Relaxed structures from a DFT study of Hf on Mo's site at the 1/2⟨111⟩ screw dislocation in Mo (Im-3m)

They can include metastable forms and reference structures, such as a clean host or a free molecule. Learned potentials proposed many of the starting structures, and made any amorphous part.

The defect in the perfect supercell (HfMo215), relaxed in PBEsol with the first 36 atoms held:
216
Lattice="20.444 0 -0.9035 11.4997 19.9182 0 0 0 8.1315" pbc="T T T"
Mo 7.667 8.853 0
Mo 11.5 11.066 0
Mo 23 13.279 0
Mo 19.166 15.492 0
Mo 10.222 8.853 0.904
Mo 6.389 11.066 0.904
Mo 17.889 13.279 0.904
Mo 21.722 15.492 0.904
Mo 8.944 6.639 1.807
Mo 8.944 11.066 1.807
Mo 20.444 13.279 1.807
Mo 20.444 17.705 1.807
Mo 7.667 8.853 2.711
Mo 11.5 11.066 2.711
Mo 23 13.279 2.711
Mo 19.166 15.492 2.711
Mo 10.222 8.853 3.614
Mo 6.389 11.066 3.614
Mo 17.889 13.279 3.614
Mo 21.722 15.492 3.614
Mo 8.944 6.639 4.518
Mo 8.944 11.066 4.518
Mo 20.444 13.279 4.518
Mo 20.444 17.705 4.518
Mo 7.667 8.853 5.421
Mo 11.5 11.066 5.421
Mo 23 13.279 5.421
Mo 19.166 15.492 5.421
Mo 10.222 8.853 6.325
Mo 6.389 11.066 6.325
Mo 17.889 13.279 6.325
Mo 21.722 15.492 6.325
Mo 8.944 6.639 7.228
Mo 8.944 11.066 7.228
Mo 20.444 13.279 7.228
Mo 20.444 17.705 7.228
Mo 7.668 0 0.001
Mo 3.844 2.213 -0.005
Mo 11.5 2.213 0.001
Hf 19.166 2.214 0.001
Mo 7.668 4.427 0.001
Mo 15.324 4.432 0.002
Mo 3.836 6.643 0.001
Mo 11.498 6.641 0
Mo 19.166 6.65 0.001
Mo 15.333 8.854 0.001
Mo 23 8.854 0
Mo 19.167 11.068 0.001
Mo 7.666 13.277 0
Mo 15.335 13.277 0
Mo 11.501 15.49 0.001
Mo 26.832 15.491 0.001
Mo 15.335 17.703 0.001
Mo 22.998 17.704 0
Mo 26.824 19.913 0.002
Mo 10.221 0 0.904
Mo 6.389 2.214 0.904
Mo 14.045 2.213 0.91
Mo 2.565 4.432 0.903
Mo 10.221 4.427 0.904
Mo 17.866 4.465 0.921
Mo 6.391 6.641 0.904
Mo 14.053 6.642 0.904
Mo 21.727 6.649 0.909
Mo 17.888 8.855 0.904
Mo 14.054 11.068 0.904
Mo 21.723 11.068 0.904
Mo 10.222 13.277 0.904
Mo 25.554 13.277 0.903
Mo 14.056 15.491 0.904
Mo 10.222 17.696 0.904
Mo 17.891 17.704 0.904
Mo 25.553 17.703 0.904
Mo 14.065 19.914 0.904
Mo 29.366 19.88 0.921
Mo 5.113 -0.001 1.807
Mo 12.774 -0.001 1.809
Mo 1.322 2.214 1.824
Mo 8.946 2.213 1.807
Mo 16.601 2.213 1.815
Mo 5.113 4.428 1.807
Mo 12.773 4.428 1.809
Mo 20.45 4.436 1.816
Mo 16.611 6.64 1.805
Mo 5.112 8.855 1.808
Mo 12.776 8.854 1.807
Mo 20.445 8.857 1.809
Mo 16.611 11.067 1.807
Mo 24.278 11.067 1.808
Mo 12.778 13.277 1.808
Mo 8.944 15.49 1.807
Mo 16.612 15.491 1.807
Mo 24.276 15.491 1.806
Mo 12.783 17.697 1.812
Mo 28.11 17.704 1.805
Mo 7.668 0 2.711
Mo 3.833 2.214 2.708
Mo 11.495 2.213 2.712
Mo 7.668 4.426 2.711
Mo 15.322 4.429 2.716
Mo 3.837 6.643 2.712
Mo 11.498 6.641 2.712
Mo 19.17 6.65 2.715
Mo 15.33 8.858 2.711
Mo 23.002 8.856 2.712
Mo 19.167 11.067 2.711
Mo 7.666 13.277 2.71
Mo 15.333 13.279 2.711
Mo 11.5 15.489 2.712
Mo 26.83 15.486 2.711
Mo 15.336 17.702 2.711
Mo 22.998 17.704 2.712
Mo 11.505 19.91 2.719
Mo 26.823 19.916 2.716
Mo 19.166 2.213 2.759
Mo 10.22 -0.001 3.614
Mo 6.394 2.213 3.615
Mo 14.05 2.213 3.618
Mo 2.562 4.435 3.618
Mo 10.22 4.428 3.614
Mo 17.882 4.439 3.618
Mo 6.39 6.641 3.615
Mo 14.053 6.643 3.613
Mo 21.726 6.647 3.618
Mo 17.887 8.855 3.612
Mo 14.055 11.067 3.614
Mo 21.723 11.069 3.614
Mo 10.222 13.278 3.615
Mo 25.555 13.279 3.614
Mo 14.057 15.488 3.615
Mo 10.225 17.695 3.619
Mo 17.89 17.704 3.615
Mo 25.553 17.702 3.613
Mo 14.062 19.911 3.618
Mo 29.382 19.907 3.618
Mo 5.114 0 4.516
Mo 12.774 0 4.521
Mo 1.292 2.213 4.52
Mo 8.944 2.213 4.518
Mo 16.597 2.214 4.517
Mo 5.114 4.427 4.516
Mo 12.774 4.427 4.521
Mo 20.451 4.439 4.516
Mo 16.607 6.646 4.515
Mo 5.113 8.855 4.518
Mo 12.775 8.855 4.519
Mo 20.447 8.856 4.521
Mo 16.611 11.068 4.518
Mo 24.278 11.066 4.518
Mo 12.777 13.277 4.518
Mo 8.942 15.489 4.515
Mo 16.613 15.49 4.517
Mo 24.275 15.49 4.518
Mo 12.781 17.7 4.522
Mo 28.107 17.698 4.515
Mo 7.669 -0.001 5.422
Mo 3.839 2.214 5.418
Mo 11.494 2.213 5.422
Mo 19.167 2.215 5.375
Mo 7.668 4.428 5.422
Mo 15.327 4.435 5.419
Mo 3.836 6.643 5.424
Mo 11.498 6.641 5.421
Mo 19.163 6.65 5.418
Mo 15.331 8.857 5.421
Mo 23.003 8.859 5.422
Mo 19.167 11.067 5.421
Mo 7.666 13.276 5.422
Mo 15.333 13.278 5.421
Mo 11.501 15.49 5.424
Mo 26.831 15.489 5.421
Mo 15.335 17.702 5.424
Mo 22.998 17.704 5.421
Mo 11.507 19.907 5.419
Mo 26.827 19.91 5.418
Mo 2.567 -0.002 6.321
Mo 10.22 0 6.325
Mo 6.393 2.213 6.325
Mo 14.056 2.213 6.329
Mo 2.566 4.429 6.321
Mo 10.22 4.426 6.325
Mo 17.884 4.436 6.318
Mo 6.39 6.641 6.324
Mo 14.052 6.643 6.325
Mo 21.723 6.641 6.328
Mo 17.888 8.856 6.324
Mo 14.056 11.066 6.325
Mo 21.722 11.068 6.326
Mo 10.222 13.278 6.325
Mo 25.555 13.278 6.325
Mo 14.059 15.487 6.325
Mo 10.218 17.695 6.322
Mo 17.89 17.704 6.325
Mo 25.552 17.702 6.325
Mo 29.383 19.91 6.319
Mo 5.116 -0.001 7.228
Mo 12.776 -0.001 7.23
Mo 1.288 2.214 7.222
Mo 8.943 2.213 7.229
Mo 16.567 2.213 7.214
Mo 5.115 4.428 7.227
Mo 12.776 4.428 7.23
Mo 20.467 4.465 7.212
Mo 16.605 6.649 7.224
Mo 5.113 8.854 7.229
Mo 12.777 8.854 7.229
Mo 20.445 8.855 7.229
Mo 16.611 11.068 7.229
Mo 24.279 11.068 7.229
Mo 12.778 13.278 7.229
Mo 8.943 15.488 7.228
Mo 16.613 15.49 7.229
Mo 24.276 15.49 7.228
Mo 12.778 17.705 7.232
Mo 28.106 17.697 7.224
Mo 11.523 19.88 8.116
